Relaxed point defects in Rh11Gd5 (P3m1)

Each is one defect in a periodic cell, named by the atoms that it adds and removes. Nearby atoms may have rearranged, and its site needn't be the most stable one. Unless it was free, the lattice is the bulk crystal's, which may come from another functional.

One Rh vacancy (Gd30Rh65, net moment 210.1 μB), relaxed in r2SCAN:
95
Lattice="-10.6083 0 0 5.3042 -9.1871 0 0 0 17.3743" pbc="T T T"
Rh -7.906 -4.564 0.01
Rh -2.703 -4.564 0.01
Rh -5.304 -0.059 0.01
Rh 0 0 0
Gd -5.304 -6.205 0.543
Gd -8.026 -1.491 0.543
Gd -2.582 -1.491 0.543
Rh -1.36 -8.471 2.183
Rh 1.36 -8.471 2.183
Rh -3.974 -8.419 2.192
Rh 3.974 -8.419 2.192
Rh -2.712 -6.13 2.183
Rh 2.712 -6.13 2.183
Rh -6.603 -3.812 2.184
Rh -4.005 -3.812 2.184
Rh -1.352 -3.774 2.183
Rh 1.352 -3.774 2.183
Rh -5.304 -1.563 2.184
Rh 0 -1.536 2.192
Gd 0 -6.125 3.269
Gd -5.304 -6.149 3.763
Gd -7.977 -1.519 3.763
Gd -2.631 -1.519 3.763
Rh -7.955 -4.593 4.351
Rh -2.653 -4.593 4.351
Rh -5.304 -0.001 4.351
Rh 0 0 4.38
Gd -5.304 -3.062 4.946
Gd -2.595 -7.623 4.963
Gd 2.595 -7.623 4.963
Gd 0 -3.129 4.963
Rh 0 -7.637 6.513
Rh -6.61 -5.371 6.512
Rh -3.998 -5.371 6.512
Rh -1.31 -5.368 6.513
Rh 1.31 -5.368 6.513
Rh -7.956 -3.039 6.512
Rh -2.652 -3.039 6.512
Rh -6.65 -0.777 6.512
Rh -3.958 -0.777 6.512
Rh -5.304 -7.643 6.55
Rh -9.272 -0.772 6.55
Rh -1.337 -0.772 6.55
Gd -5.304 -3.062 8.107
Gd -2.428 -7.526 8.208
Gd 2.428 -7.526 8.208
Gd 0 -3.322 8.208
Rh -7.941 -4.585 8.693
Rh -2.667 -4.585 8.693
Rh -5.304 -0.017 8.693
Rh 0 0 8.691
Rh 0 -6.125 9.067
Gd -5.304 -6.168 9.262
Gd -7.994 -1.51 9.262
Gd -2.615 -1.51 9.262
Rh -1.343 -8.428 10.843
Rh 1.343 -8.428 10.843
Rh -2.666 -6.136 10.843
Rh 2.666 -6.136 10.843
Rh -1.323 -3.81 10.843
Rh 1.323 -3.81 10.843
Rh -3.969 -8.416 10.89
Rh 3.969 -8.416 10.89
Rh -6.613 -3.818 10.85
Rh -3.995 -3.818 10.85
Rh -5.304 -1.551 10.85
Rh 0 -1.542 10.89
Gd 0 -6.125 12.084
Gd -5.304 -6.144 12.451
Gd -7.973 -1.522 12.451
Gd -2.635 -1.522 12.451
Rh -7.933 -4.58 13.017
Rh -2.675 -4.58 13.017
Rh -5.304 -0.026 13.017
Rh 0 0 13.068
Gd -5.304 -3.062 13.617
Gd -2.631 -7.644 13.667
Gd 2.631 -7.644 13.667
Gd 0 -3.087 13.667
Rh 0 -7.635 15.125
Rh -1.308 -5.37 15.125
Rh 1.308 -5.37 15.125
Rh -5.304 -7.645 15.249
Rh -6.614 -5.371 15.19
Rh -3.994 -5.371 15.19
Rh -7.958 -3.042 15.19
Rh -2.65 -3.042 15.19
Rh -9.273 -0.771 15.249
Rh -6.648 -0.774 15.19
Rh -3.96 -0.774 15.19
Rh -1.336 -0.771 15.249
Gd -5.304 -3.062 16.805
Gd -2.283 -7.443 16.949
Gd 2.283 -7.443 16.949
Gd 0 -3.489 16.949
